Relaxed structures from a DFT study of an adlayer of EtCp on Co/Si-terminated CoSi2(110)

They can include metastable forms and reference structures, such as a clean host or a free molecule. Learned potentials proposed many of the starting structures, and made any amorphous part.

A slab (C14Co40H18Si80), relaxed in rev-vdW-DF2 with the first 72 atoms held:
152
Lattice="13.1029 0 0 -4.3676 12.3535 0 0 0 27.5" pbc="T T F"
Co 0 0 6
Co 6.551 0 6
Si 2.184 0.772 6
Si 8.735 0.772 6
Si 0 2.316 6
Si 6.551 2.316 6
Co 2.184 3.088 6
Co 8.735 3.088 6
Si 4.368 3.861 6
Si 10.919 3.861 6
Si 2.184 5.405 6
Si 8.735 5.405 6
Co -2.184 6.177 6
Co 4.368 6.177 6
Si 0 6.949 6
Si 6.551 6.949 6
Si -2.184 8.493 6
Si 4.368 8.493 6
Co 0 9.265 6
Co 6.552 9.265 6
Si 2.184 10.037 6
Si 8.735 10.037 6
Si 0 11.581 6
Si 6.551 11.581 6
Co 3.276 0 7.891
Co 9.827 0 7.891
Si 5.46 0.772 7.891
Si 12.011 0.772 7.891
Si 3.276 2.316 7.891
Si 9.827 2.316 7.891
Co -1.092 3.088 7.891
Co 5.459 3.088 7.891
Si 1.092 3.861 7.891
Si 7.643 3.861 7.891
Si -1.092 5.405 7.891
Si 5.46 5.405 7.891
Co 1.092 6.177 7.891
Co 7.643 6.177 7.891
Si 3.276 6.949 7.891
Si 9.827 6.949 7.891
Si 1.092 8.493 7.891
Si 7.643 8.493 7.891
Co -3.276 9.265 7.891
Co 3.276 9.265 7.891
Si -1.092 10.037 7.891
Si 5.46 10.037 7.891
Si -3.276 11.581 7.891
Si 3.276 11.581 7.891
Co 0 0 9.783
Co 6.551 0 9.783
Si 2.184 0.772 9.783
Si 8.735 0.772 9.783
Si 0 2.316 9.783
Si 6.551 2.316 9.783
Co 2.184 3.088 9.783
Co 8.735 3.088 9.783
Si 4.368 3.861 9.783
Si 10.919 3.861 9.783
Si 2.184 5.405 9.783
Si 8.735 5.405 9.783
Co -2.184 6.177 9.783
Co 4.368 6.177 9.783
Si 0 6.949 9.783
Si 6.551 6.949 9.783
Si -2.184 8.493 9.783
Si 4.368 8.493 9.783
Co 0 9.265 9.783
Co 6.552 9.265 9.783
Si 2.184 10.037 9.783
Si 8.735 10.037 9.783
Si 0 11.581 9.783
Si 6.551 11.581 9.783
Co -1.079 3.074 11.608
Co 7.648 6.172 11.608
Co 3.286 9.255 11.615
Co -1.082 12.347 11.61
Co 9.828 0.007 11.707
Si 5.465 0.747 11.701
Si 12.061 0.773 11.729
Si 3.252 2.283 11.66
Si 9.836 2.351 11.698
Co 5.46 3.096 11.708
Si 1.099 3.817 11.715
Si 7.677 3.87 11.703
Si -1.12 5.381 11.698
Si 5.481 5.446 11.664
Co 1.087 6.177 11.708
Si 3.312 6.948 11.717
Si 9.829 6.914 11.704
Si 1.093 8.518 11.697
Si 7.615 8.459 11.662
Co 9.824 9.263 11.708
Si -1.065 10.04 11.704
Si 5.469 10.003 11.709
Si -3.252 11.613 11.664
Si 3.254 11.57 11.693
Si 4.283 3.933 13.353
Si 8.652 10.097 13.364
Si 2.237 0.74 13.526
Si 8.673 0.831 13.491
Si 6.613 2.288 13.501
Si 2.12 5.451 13.527
Si 6.608 6.919 13.541
Si -0.075 6.985 13.498
Si -2.139 8.44 13.507
Si 4.341 8.504 13.532
Si 6.499 11.627 13.512
Si -0.035 2.33 13.559
Co 2.217 3.081 13.649
Co 8.766 3.13 13.587
Si 11.03 3.778 13.594
Si 8.644 5.466 13.593
Co 10.89 6.129 13.587
Co 0.01 9.283 13.582
Co 6.577 9.255 13.65
Si 2.246 9.996 13.551
Si -0.06 11.622 13.582
Co 2.172 12.337 13.581
Co 4.39 6.167 13.693
Co -4.33 12.322 13.699
C 3.547 3.463 15.333
C 4.487 4.694 15.299
C 7.907 9.644 15.342
C 8.832 10.884 15.341
C 2.204 3.953 15.541
C 2.24 5.457 15.509
C 6.553 10.116 15.535
C 6.575 11.622 15.485
C 3.688 5.884 15.609
C 8.017 12.063 15.619
H 3.932 2.525 15.736
H 5.493 4.571 15.709
H -3.262 10.762 15.743
H 8.292 8.708 15.751
H 1.438 3.418 16.1
H 1.488 6.006 16.081
H 3.336 8.726 16.068
H 5.8 9.578 16.111
H 5.821 12.173 16.055
H 1.7 1.098 16.214
H 12.298 1.701 16.425
H 5.204 7.069 16.555
C 12.71 0.716 16.707
C 4.144 6.807 16.722
C 3.314 8.066 16.948
C 1.08 0.836 17.084
H 2.259 7.831 17.151
H -2.9 12.244 17.494
H 12.139 0.402 17.605
H 4.121 6.203 17.654
H 3.7 8.629 17.811
H 1.219 1.609 17.854

A slab (C14Co40H18Si80), relaxed in rev-vdW-DF2 with the first 72 atoms held:
152
Lattice="13.1029 0 0 -4.3676 12.3535 0 0 0 27.5" pbc="T T F"
Co 0 0 6
Co 6.551 0 6
Si 2.184 0.772 6
Si 8.735 0.772 6
Si 0 2.316 6
Si 6.551 2.316 6
Co 2.184 3.088 6
Co 8.735 3.088 6
Si 4.368 3.861 6
Si 10.919 3.861 6
Si 2.184 5.405 6
Si 8.735 5.405 6
Co -2.184 6.177 6
Co 4.368 6.177 6
Si 0 6.949 6
Si 6.551 6.949 6
Si -2.184 8.493 6
Si 4.368 8.493 6
Co 0 9.265 6
Co 6.552 9.265 6
Si 2.184 10.037 6
Si 8.735 10.037 6
Si 0 11.581 6
Si 6.551 11.581 6
Co 3.276 0 7.891
Co 9.827 0 7.891
Si 5.46 0.772 7.891
Si 12.011 0.772 7.891
Si 3.276 2.316 7.891
Si 9.827 2.316 7.891
Co -1.092 3.088 7.891
Co 5.459 3.088 7.891
Si 1.092 3.861 7.891
Si 7.643 3.861 7.891
Si -1.092 5.405 7.891
Si 5.46 5.405 7.891
Co 1.092 6.177 7.891
Co 7.643 6.177 7.891
Si 3.276 6.949 7.891
Si 9.827 6.949 7.891
Si 1.092 8.493 7.891
Si 7.643 8.493 7.891
Co -3.276 9.265 7.891
Co 3.276 9.265 7.891
Si -1.092 10.037 7.891
Si 5.46 10.037 7.891
Si -3.276 11.581 7.891
Si 3.276 11.581 7.891
Co 0 0 9.783
Co 6.551 0 9.783
Si 2.184 0.772 9.783
Si 8.735 0.772 9.783
Si 0 2.316 9.783
Si 6.551 2.316 9.783
Co 2.184 3.088 9.783
Co 8.735 3.088 9.783
Si 4.368 3.861 9.783
Si 10.919 3.861 9.783
Si 2.184 5.405 9.783
Si 8.735 5.405 9.783
Co -2.184 6.177 9.783
Co 4.368 6.177 9.783
Si 0 6.949 9.783
Si 6.551 6.949 9.783
Si -2.184 8.493 9.783
Si 4.368 8.493 9.783
Co 0 9.265 9.783
Co 6.552 9.265 9.783
Si 2.184 10.037 9.783
Si 8.735 10.037 9.783
Si 0 11.581 9.783
Si 6.551 11.581 9.783
Co 5.448 3.075 11.61
Co 1.106 6.187 11.608
Co -3.274 9.284 11.61
Co 5.452 12.337 11.621
Si 11.983 0.744 11.651
Si 5.484 0.772 11.699
Si 3.261 2.347 11.718
Si 9.801 2.304 11.7
Co -1.093 3.098 11.708
Si 7.635 3.832 11.702
Si 1.121 3.899 11.659
Si -1.081 5.447 11.705
Si 5.436 5.363 11.655
Co 7.648 6.183 11.709
Si 3.291 6.909 11.72
Si 9.861 6.976 11.703
Si 1.06 8.486 11.7
Si 7.668 8.537 11.662
Co 3.27 9.262 11.708
Si -1.09 10.004 11.698
Si 5.49 10.029 11.719
Si -3.317 11.585 11.72
Si 3.263 11.601 11.698
Co -1.09 12.346 11.704
Si 6.47 7.014 13.349
Si 0.078 2.27 13.359
Si 2.237 0.736 13.514
Si 8.772 0.734 13.547
Si 4.383 3.795 13.541
Si 10.865 3.921 13.501
Si 8.81 5.376 13.494
Si 4.309 8.531 13.531
Si 2.116 10.063 13.505
Si 0.047 11.524 13.498
Si 6.504 11.561 13.528
Co 6.554 0.008 13.584
Co 13.068 0.04 13.65
Si 6.472 2.354 13.582
Co 8.718 3.071 13.581
Si 2.169 5.458 13.551
Co -2.145 6.235 13.59
Co 4.408 6.155 13.65
Si 0.114 6.882 13.592
Si -2.287 8.581 13.595
Co -0.032 9.222 13.592
Si 8.795 10.048 13.556
Co 2.149 3.098 13.671
Co 6.571 9.246 13.689
C -0.113 1.432 15.334
C 0.77 2.705 15.319
C 5.758 6.519 15.315
C 6.683 7.765 15.286
C 2.179 0.789 15.496
C 4.423 8.49 15.514
C 0.76 0.299 15.55
C 2.15 2.301 15.578
C 4.411 6.985 15.553
C 5.866 8.941 15.606
H 11.977 1.506 15.736
H 0.348 3.625 15.734
H 6.161 5.582 15.703
H 7.691 7.653 15.697
H 2.943 0.253 16.068
H 3.672 6.436 16.137
H 3.669 9.029 16.096
H -3.888 11.777 16.138
H 5.549 11.793 16.061
H 4.072 2.732 16.43
H 2.946 4.097 16.442
C 3.017 3.007 16.597
H 7.376 10.115 16.571
C 6.313 9.862 16.724
C 5.494 11.129 16.937
H 4.43 10.908 17.111
H 6.271 9.258 17.656
H 5.867 11.684 17.811
C 2.602 2.652 18.033
H 2.677 1.57 18.213
H 1.564 2.957 18.232
H 3.252 3.16 18.76

A slab (C21Co40H27Si80), relaxed in rev-vdW-DF2 with the first 72 atoms held:
168
Lattice="13.1029 0 0 -4.3676 12.3535 0 0 0 27.5" pbc="T T F"
Co 0 0 6
Co 6.551 0 6
Si 2.184 0.772 6
Si 8.735 0.772 6
Si 0 2.316 6
Si 6.551 2.316 6
Co 2.184 3.088 6
Co 8.735 3.088 6
Si 4.368 3.861 6
Si 10.919 3.861 6
Si 2.184 5.405 6
Si 8.735 5.405 6
Co -2.184 6.177 6
Co 4.368 6.177 6
Si 0 6.949 6
Si 6.551 6.949 6
Si -2.184 8.493 6
Si 4.368 8.493 6
Co 0 9.265 6
Co 6.552 9.265 6
Si 2.184 10.037 6
Si 8.735 10.037 6
Si 0 11.581 6
Si 6.551 11.581 6
Co 3.276 0 7.891
Co 9.827 0 7.891
Si 5.46 0.772 7.891
Si 12.011 0.772 7.891
Si 3.276 2.316 7.891
Si 9.827 2.316 7.891
Co -1.092 3.088 7.891
Co 5.459 3.088 7.891
Si 1.092 3.861 7.891
Si 7.643 3.861 7.891
Si -1.092 5.405 7.891
Si 5.46 5.405 7.891
Co 1.092 6.177 7.891
Co 7.643 6.177 7.891
Si 3.276 6.949 7.891
Si 9.827 6.949 7.891
Si 1.092 8.493 7.891
Si 7.643 8.493 7.891
Co -3.276 9.265 7.891
Co 3.276 9.265 7.891
Si -1.092 10.037 7.891
Si 5.46 10.037 7.891
Si -3.276 11.581 7.891
Si 3.276 11.581 7.891
Co 0 0 9.783
Co 6.551 0 9.783
Si 2.184 0.772 9.783
Si 8.735 0.772 9.783
Si 0 2.316 9.783
Si 6.551 2.316 9.783
Co 2.184 3.088 9.783
Co 8.735 3.088 9.783
Si 4.368 3.861 9.783
Si 10.919 3.861 9.783
Si 2.184 5.405 9.783
Si 8.735 5.405 9.783
Co -2.184 6.177 9.783
Co 4.368 6.177 9.783
Si 0 6.949 9.783
Si 6.551 6.949 9.783
Si -2.184 8.493 9.783
Si 4.368 8.493 9.783
Co 0 9.265 9.783
Co 6.552 9.265 9.783
Si 2.184 10.037 9.783
Si 8.735 10.037 9.783
Si 0 11.581 9.783
Si 6.551 11.581 9.783
Co 9.81 0.02 11.603
Co 5.454 3.117 11.607
Co 1.075 6.191 11.609
Co 9.805 9.261 11.604
Si 12.007 0.744 11.684
Si 5.484 0.829 11.655
Si 3.276 2.349 11.684
Si 9.787 2.314 11.721
Co -1.089 3.086 11.694
Si 7.636 3.813 11.674
Si 1.115 3.876 11.683
Si -1.097 5.445 11.712
Si 5.412 5.411 11.742
Si 3.249 6.904 11.673
Si 9.868 6.975 11.671
Si 1.034 8.495 11.736
Si 7.628 8.536 11.739
Si -1.133 9.993 11.659
Si 5.49 10.084 11.667
Si -3.308 11.566 11.688
Si 3.259 11.635 11.729
Co -1.091 12.35 11.692
Co 7.655 6.165 11.753
Co 3.266 9.27 11.754
Si 4.472 8.415 13.348
Si 0.081 11.52 13.322
Si 8.863 5.306 13.366
Si 2.127 0.812 13.48
Si 0.078 2.257 13.47
Si 6.499 2.377 13.533
Si 11.013 3.795 13.518
Si -2.273 8.517 13.549
Si 6.491 11.646 13.538
Si 8.775 0.74 13.557
Co 2.205 3.109 13.56
Si 4.428 3.849 13.569
Si 2.09 5.431 13.556
Si 0.047 6.937 13.558
Si 6.613 6.905 13.558
Si 2.205 10.021 13.557
Si 8.787 9.98 13.581
Co 8.72 12.32 13.561
Co 6.502 0.043 13.66
Co 8.742 3.079 13.71
Co 4.347 6.196 13.705
Co 10.916 6.172 13.666
Co -0.061 9.293 13.698
Co 6.517 9.282 13.676
C 8.717 4.507 15.317
C 4.238 7.661 15.278
C 5.158 8.915 15.316
C -0.218 10.822 15.253
C 0.713 12.067 15.288
C 9.638 5.753 15.351
C 10.976 3.78 15.489
C 10.99 5.286 15.547
C 6.494 6.947 15.532
C 2.03 10.093 15.54
H 4.664 0.658 15.641
C 9.535 3.326 15.603
C 5.047 6.49 15.617
C 6.504 8.456 15.565
C 0.579 9.648 15.615
H -1.24 10.952 15.623
C 2.052 11.602 15.563
H 3.231 7.753 15.679
H 4.763 9.851 15.711
H 7.727 4.589 15.76
H 9.261 6.682 15.78
H 11.747 3.233 16.039
H 9.945 0.501 16.077
H -1.363 5.827 16.124
H 5.548 3.73 16.178
H 7.217 6.437 16.171
H 1.013 6.873 16.178
H 7.224 9.012 16.168
H 2.739 9.584 16.197
H 2.767 12.153 16.176
H 3.526 5.277 16.514
H -0.966 8.482 16.526
H 8.048 2.122 16.572
C 9.104 2.404 16.73
C 4.559 5.591 16.741
C 0.079 8.764 16.745
C 9.958 1.161 16.958
C 5.41 4.368 17.066
C 0.903 7.521 17.064
H 11.009 1.418 17.159
H 6.403 4.653 17.449
H 1.911 7.783 17.423
H 9.123 3.015 17.658
H 4.498 6.222 17.653
H 0.042 9.399 17.655
H 9.583 0.594 17.824
H 4.924 3.761 17.844
H 0.421 6.934 17.86

A slab (C21Co40H27Si80), relaxed in rev-vdW-DF2 with the first 72 atoms held:
168
Lattice="13.1029 0 0 -4.3676 12.3535 0 0 0 27.5" pbc="T T F"
Co 0 0 6
Co 6.551 0 6
Si 2.184 0.772 6
Si 8.735 0.772 6
Si 0 2.316 6
Si 6.551 2.316 6
Co 2.184 3.088 6
Co 8.735 3.088 6
Si 4.368 3.861 6
Si 10.919 3.861 6
Si 2.184 5.405 6
Si 8.735 5.405 6
Co -2.184 6.177 6
Co 4.368 6.177 6
Si 0 6.949 6
Si 6.551 6.949 6
Si -2.184 8.493 6
Si 4.368 8.493 6
Co 0 9.265 6
Co 6.552 9.265 6
Si 2.184 10.037 6
Si 8.735 10.037 6
Si 0 11.581 6
Si 6.551 11.581 6
Co 3.276 0 7.891
Co 9.827 0 7.891
Si 5.46 0.772 7.891
Si 12.011 0.772 7.891
Si 3.276 2.316 7.891
Si 9.827 2.316 7.891
Co -1.092 3.088 7.891
Co 5.459 3.088 7.891
Si 1.092 3.861 7.891
Si 7.643 3.861 7.891
Si -1.092 5.405 7.891
Si 5.46 5.405 7.891
Co 1.092 6.177 7.891
Co 7.643 6.177 7.891
Si 3.276 6.949 7.891
Si 9.827 6.949 7.891
Si 1.092 8.493 7.891
Si 7.643 8.493 7.891
Co -3.276 9.265 7.891
Co 3.276 9.265 7.891
Si -1.092 10.037 7.891
Si 5.46 10.037 7.891
Si -3.276 11.581 7.891
Si 3.276 11.581 7.891
Co 0 0 9.783
Co 6.551 0 9.783
Si 2.184 0.772 9.783
Si 8.735 0.772 9.783
Si 0 2.316 9.783
Si 6.551 2.316 9.783
Co 2.184 3.088 9.783
Co 8.735 3.088 9.783
Si 4.368 3.861 9.783
Si 10.919 3.861 9.783
Si 2.184 5.405 9.783
Si 8.735 5.405 9.783
Co -2.184 6.177 9.783
Co 4.368 6.177 9.783
Si 0 6.949 9.783
Si 6.551 6.949 9.783
Si -2.184 8.493 9.783
Si 4.368 8.493 9.783
Co 0 9.265 9.783
Co 6.552 9.265 9.783
Si 2.184 10.037 9.783
Si 8.735 10.037 9.783
Si 0 11.581 9.783
Si 6.551 11.581 9.783
Co 3.306 0.003 11.603
Co -1.071 3.076 11.601
Co 7.649 6.151 11.606
Co 3.295 9.246 11.604
Si 5.481 0.725 11.747
Si 12.069 0.773 11.735
Si 3.234 2.288 11.671
Si 9.86 2.361 11.673
Co 5.446 3.1 11.743
Si 1.098 3.818 11.716
Si 7.696 3.858 11.742
Si -1.118 5.385 11.687
Si 5.471 5.453 11.671
Co 1.088 6.179 11.695
Si 9.826 6.911 11.691
Si 3.316 6.951 11.72
Si 7.62 8.438 11.658
Si 1.097 8.518 11.683
Co -3.273 9.262 11.691
Si 5.479 9.984 11.73
Si -1.059 10.05 11.688
Si 3.244 11.54 11.672
Si -3.229 11.622 11.656
Co 5.462 12.35 11.751
Si 8.666 10.089 13.334
Si 8.634 0.833 13.375
Si 4.241 3.961 13.358
Si 2.274 0.743 13.548
Si 6.496 2.347 13.525
Si 2.094 5.471 13.517
Si -0.08 7.004 13.473
Si -2.13 8.449 13.489
Si 2.248 9.973 13.533
Si 6.534 11.602 13.542
Si -0.051 2.335 13.562
Si 11.023 3.812 13.569
Si 8.666 5.428 13.581
Co 10.897 6.145 13.565
Si 6.617 6.883 13.552
Si 4.337 8.521 13.554
Co 0.016 9.294 13.558
Si -0.047 11.638 13.58
Co 2.191 3.093 13.668
Co 8.77 3.055 13.68
Co 4.369 6.186 13.706
Co 6.606 9.226 13.662
Co -4.305 12.315 13.676
Co 2.22 12.329 13.716
C 8.827 1.661 15.35
C 4.401 4.747 15.307
C 8.018 9.585 15.31
C 8.931 10.838 15.29
C 7.933 0.387 15.354
C 3.462 3.513 15.351
C 6.538 2.308 15.479
C 7.961 2.801 15.549
C 2.118 3.998 15.546
C 2.15 5.505 15.487
C 6.667 11.539 15.517
C 6.558 0.797 15.613
C 3.598 5.937 15.6
C 6.665 10.033 15.558
C 8.108 12.007 15.584
H 8.433 8.645 15.679
H -3.15 10.729 15.666
H 9.831 1.608 15.768
H 3.825 2.581 15.781
H 5.392 4.662 15.756
H 3.976 11.822 15.776
H 1.389 6.062 16.039
H 5.808 2.821 16.106
H 1.354 3.465 16.113
H 3.344 8.778 16.096
H 8.24 3.664 16.156
H 5.954 9.478 16.174
H 1.211 10.459 16.189
H 5.955 12.053 16.166
H 4.619 0.425 16.448
H 0.84 0.95 16.458
H 12.298 1.596 16.487
C -0.215 0.673 16.623
H 5.123 7.055 16.604
C 5.675 0.224 16.705
C 4.052 6.826 16.742
C 3.262 8.107 16.965
C 1.481 11.103 17.039
H 2.191 7.909 17.123
H 2.52 10.876 17.322
H 5.882 0.825 17.616
H 3.984 6.208 17.663
H 3.636 8.639 17.853
H 0.839 10.827 17.889
C 12.704 0.137 18.051
H 8.955 11.595 18.217
H 7.288 12.214 18.244
H -0.108 0.895 18.793

A slab (C21Co40H27Si80), relaxed in rev-vdW-DF2 with the first 72 atoms held:
168
Lattice="13.1029 0 0 -4.3676 12.3535 0 0 0 27.5" pbc="T T F"
Co 0 0 6
Co 6.551 0 6
Si 2.184 0.772 6
Si 8.735 0.772 6
Si 0 2.316 6
Si 6.551 2.316 6
Co 2.184 3.088 6
Co 8.735 3.088 6
Si 4.368 3.861 6
Si 10.919 3.861 6
Si 2.184 5.405 6
Si 8.735 5.405 6
Co -2.184 6.177 6
Co 4.368 6.177 6
Si 0 6.949 6
Si 6.551 6.949 6
Si -2.184 8.493 6
Si 4.368 8.493 6
Co 0 9.265 6
Co 6.552 9.265 6
Si 2.184 10.037 6
Si 8.735 10.037 6
Si 0 11.581 6
Si 6.551 11.581 6
Co 3.276 0 7.891
Co 9.827 0 7.891
Si 5.46 0.772 7.891
Si 12.011 0.772 7.891
Si 3.276 2.316 7.891
Si 9.827 2.316 7.891
Co -1.092 3.088 7.891
Co 5.459 3.088 7.891
Si 1.092 3.861 7.891
Si 7.643 3.861 7.891
Si -1.092 5.405 7.891
Si 5.46 5.405 7.891
Co 1.092 6.177 7.891
Co 7.643 6.177 7.891
Si 3.276 6.949 7.891
Si 9.827 6.949 7.891
Si 1.092 8.493 7.891
Si 7.643 8.493 7.891
Co -3.276 9.265 7.891
Co 3.276 9.265 7.891
Si -1.092 10.037 7.891
Si 5.46 10.037 7.891
Si -3.276 11.581 7.891
Si 3.276 11.581 7.891
Co 0 0 9.783
Co 6.551 0 9.783
Si 2.184 0.772 9.783
Si 8.735 0.772 9.783
Si 0 2.316 9.783
Si 6.551 2.316 9.783
Co 2.184 3.088 9.783
Co 8.735 3.088 9.783
Si 4.368 3.861 9.783
Si 10.919 3.861 9.783
Si 2.184 5.405 9.783
Si 8.735 5.405 9.783
Co -2.184 6.177 9.783
Co 4.368 6.177 9.783
Si 0 6.949 9.783
Si 6.551 6.949 9.783
Si -2.184 8.493 9.783
Si 4.368 8.493 9.783
Co 0 9.265 9.783
Co 6.552 9.265 9.783
Si 2.184 10.037 9.783
Si 8.735 10.037 9.783
Si 0 11.581 9.783
Si 6.551 11.581 9.783
Co 3.302 0.004 11.604
Co -1.07 3.073 11.605
Co 7.649 6.153 11.606
Co 3.293 9.245 11.603
Si 5.479 0.725 11.745
Si 12.067 0.769 11.737
Si 3.234 2.29 11.671
Si 9.858 2.357 11.671
Co 5.446 3.1 11.742
Si 1.1 3.821 11.713
Si 7.695 3.859 11.741
Si -1.116 5.387 11.684
Si 5.472 5.454 11.671
Co 1.089 6.179 11.695
Si 9.825 6.914 11.688
Si 3.317 6.951 11.721
Si 7.618 8.438 11.659
Si 1.096 8.519 11.682
Co -3.276 9.268 11.693
Si 5.478 9.983 11.729
Si -1.059 10.053 11.687
Si 3.245 11.539 11.671
Si -3.231 11.626 11.659
Co 5.465 12.346 11.756
Si 8.657 10.101 13.324
Si 8.631 0.83 13.373
Si 4.243 3.962 13.357
Si 6.493 2.344 13.524
Si 2.094 5.472 13.52
Si -0.078 7.005 13.474
Si -2.127 8.45 13.48
Si 2.249 9.97 13.533
Si 2.279 0.749 13.551
Si -0.044 2.331 13.556
Si 11.01 3.822 13.552
Si 8.668 5.426 13.581
Co 10.898 6.149 13.562
Si 6.616 6.886 13.551
Si 4.334 8.522 13.556
Co 0.015 9.296 13.557
Si -0.05 11.638 13.58
Si 6.531 11.603 13.56
Co 2.191 3.097 13.667
Co 8.766 3.053 13.675
Co 4.37 6.187 13.708
Co 6.602 9.23 13.662
Co -4.304 12.329 13.696
Co 2.216 12.325 13.713
C 7.931 0.381 15.349
C 8.824 1.654 15.34
C 3.465 3.511 15.349
C 4.404 4.745 15.307
C 8.017 9.564 15.294
C 8.955 10.803 15.255
C 6.537 2.302 15.479
C 7.96 2.795 15.546
C 2.121 3.996 15.547
C 2.154 5.503 15.491
C 6.713 11.548 15.543
C 6.557 0.791 15.611
C 3.602 5.935 15.602
C 6.681 10.038 15.565
H -3.127 10.669 15.623
C 8.165 11.983 15.616
H 8.427 8.618 15.652
H 9.829 1.599 15.751
H 3.829 2.578 15.778
H 5.396 4.659 15.753
H 3.979 11.817 15.77
H 1.393 6.059 16.044
H 5.808 2.814 16.107
H 1.362 3.463 16.119
H 3.345 8.774 16.104
H 12.108 2.406 16.18
H 8.243 3.655 16.156
H 5.958 9.491 16.173
H 1.206 10.453 16.185
H 6.005 12.065 16.195
H 4.619 0.42 16.447
H 0.982 0.792 16.518
H 5.129 7.053 16.602
C 5.674 0.217 16.703
C -0.062 0.512 16.742
C 4.059 6.822 16.744
C 3.268 8.101 16.972
C 1.48 11.096 17.035
C 12.221 1.757 17.065
H 2.198 7.901 17.133
H 2.519 10.868 17.313
H 11.214 1.497 17.429
H 5.883 0.817 17.615
H 3.996 6.202 17.665
H 8.714 12.232 17.653
H -0.396 2.343 17.859
H 3.645 8.633 17.859
H 0.84 10.82 17.887

A slab (C21Co40H27Si80), relaxed in rev-vdW-DF2 with the first 72 atoms held:
168
Lattice="13.1029 0 0 -4.3676 12.3535 0 0 0 27.5" pbc="T T F"
Co 0 0 6
Co 6.551 0 6
Si 2.184 0.772 6
Si 8.735 0.772 6
Si 0 2.316 6
Si 6.551 2.316 6
Co 2.184 3.088 6
Co 8.735 3.088 6
Si 4.368 3.861 6
Si 10.919 3.861 6
Si 2.184 5.405 6
Si 8.735 5.405 6
Co -2.184 6.177 6
Co 4.368 6.177 6
Si 0 6.949 6
Si 6.551 6.949 6
Si -2.184 8.493 6
Si 4.368 8.493 6
Co 0 9.265 6
Co 6.552 9.265 6
Si 2.184 10.037 6
Si 8.735 10.037 6
Si 0 11.581 6
Si 6.551 11.581 6
Co 3.276 0 7.891
Co 9.827 0 7.891
Si 5.46 0.772 7.891
Si 12.011 0.772 7.891
Si 3.276 2.316 7.891
Si 9.827 2.316 7.891
Co -1.092 3.088 7.891
Co 5.459 3.088 7.891
Si 1.092 3.861 7.891
Si 7.643 3.861 7.891
Si -1.092 5.405 7.891
Si 5.46 5.405 7.891
Co 1.092 6.177 7.891
Co 7.643 6.177 7.891
Si 3.276 6.949 7.891
Si 9.827 6.949 7.891
Si 1.092 8.493 7.891
Si 7.643 8.493 7.891
Co -3.276 9.265 7.891
Co 3.276 9.265 7.891
Si -1.092 10.037 7.891
Si 5.46 10.037 7.891
Si -3.276 11.581 7.891
Si 3.276 11.581 7.891
Co 0 0 9.783
Co 6.551 0 9.783
Si 2.184 0.772 9.783
Si 8.735 0.772 9.783
Si 0 2.316 9.783
Si 6.551 2.316 9.783
Co 2.184 3.088 9.783
Co 8.735 3.088 9.783
Si 4.368 3.861 9.783
Si 10.919 3.861 9.783
Si 2.184 5.405 9.783
Si 8.735 5.405 9.783
Co -2.184 6.177 9.783
Co 4.368 6.177 9.783
Si 0 6.949 9.783
Si 6.551 6.949 9.783
Si -2.184 8.493 9.783
Si 4.368 8.493 9.783
Co 0 9.265 9.783
Co 6.552 9.265 9.783
Si 2.184 10.037 9.783
Si 8.735 10.037 9.783
Si 0 11.581 9.783
Si 6.551 11.581 9.783
Co 3.29 0.013 11.612
Co -1.08 3.075 11.61
Co 7.64 6.167 11.612
Co 3.29 9.266 11.621
Si 5.478 0.732 11.729
Si 12.062 0.768 11.709
Si 3.233 2.32 11.712
Si 9.85 2.358 11.663
Co 5.442 3.09 11.714
Si 1.107 3.82 11.737
Si 7.68 3.863 11.723
Si -1.117 5.383 11.68
Si 5.456 5.431 11.676
Co 1.104 6.153 11.73
Si 9.818 6.927 11.673
Si 3.299 6.966 11.681
Si 1.103 8.512 11.671
Si 7.597 8.459 11.702
Co 9.802 9.286 11.713
Si 5.479 9.991 11.726
Si -1.072 10.055 11.669
Si -3.252 11.639 11.697
Si 3.253 11.552 11.661
Co 5.47 12.35 11.695
Si 8.664 0.823 13.364
Si -0.09 7.018 13.426
Si 8.658 10.102 13.396
Si -0.102 2.309 13.536
Si 6.489 2.356 13.526
Si 4.279 3.923 13.461
Co 4.378 6.194 13.539
Co 10.891 6.161 13.546
Si -2.127 8.451 13.465
Co 0.008 9.29 13.542
Si 2.215 9.985 13.544
Si 6.579 11.585 13.456
Si 2.285 0.74 13.558
Si 10.977 3.842 13.557
Si 2.199 5.402 13.572
Si 8.676 5.424 13.564
Si 6.585 6.885 13.559
Si 4.343 8.534 13.558
Si -0.013 11.619 13.552
Co 2.157 3.043 13.676
Co 8.75 3.049 13.659
Co 6.588 9.273 13.708
Co -4.339 12.325 13.698
Co 2.233 12.346 13.671
C 7.957 0.372 15.335
C 8.832 1.647 15.35
C 8.229 9.474 15.363
C 9.113 10.708 15.413
C 6.533 2.273 15.5
H 8.671 8.483 15.496
H -2.908 10.595 15.526
C 6.574 0.762 15.588
C 7.95 2.776 15.554
C 1.666 5.239 15.588
H 0.658 5.653 15.683
H 4.014 11.802 15.739
H 9.845 1.588 15.755
C 1.899 3.806 15.827
H 1.093 3.079 15.906
C 6.974 9.873 15.974
H 5.773 2.796 16.082
H 8.226 3.659 16.134
C 2.838 5.919 16.113
H 2.96 7.001 16.114
C 8.356 11.739 16.098
H 1.119 0.913 16.221
H 6.183 9.186 16.265
H 4.644 0.31 16.406
C 3.16 3.687 16.432
H 5.871 5.028 16.353
C 7.089 11.204 16.418
H 1.413 11.317 16.458
C 5.7 0.054 16.599
C 3.75 4.974 16.592
H 3.611 2.743 16.742
C 0.229 0.583 16.779
H -0.485 1.424 16.77
H 5.17 7.383 16.76
H 6.307 11.753 16.946
C 5.122 5.249 17.138
C 5.323 6.69 17.601
C 6.078 0.431 18.039
H 5.328 4.549 17.967
H 6.344 6.844 17.978
C 0.635 0.259 18.226
H 5.993 1.517 18.205
H 7.114 0.138 18.265
H -2.998 11.793 18.251
H 4.614 6.96 18.398
H 1.088 1.14 18.706
H 1.049 12.28 18.759
H 8.501 12.303 18.824
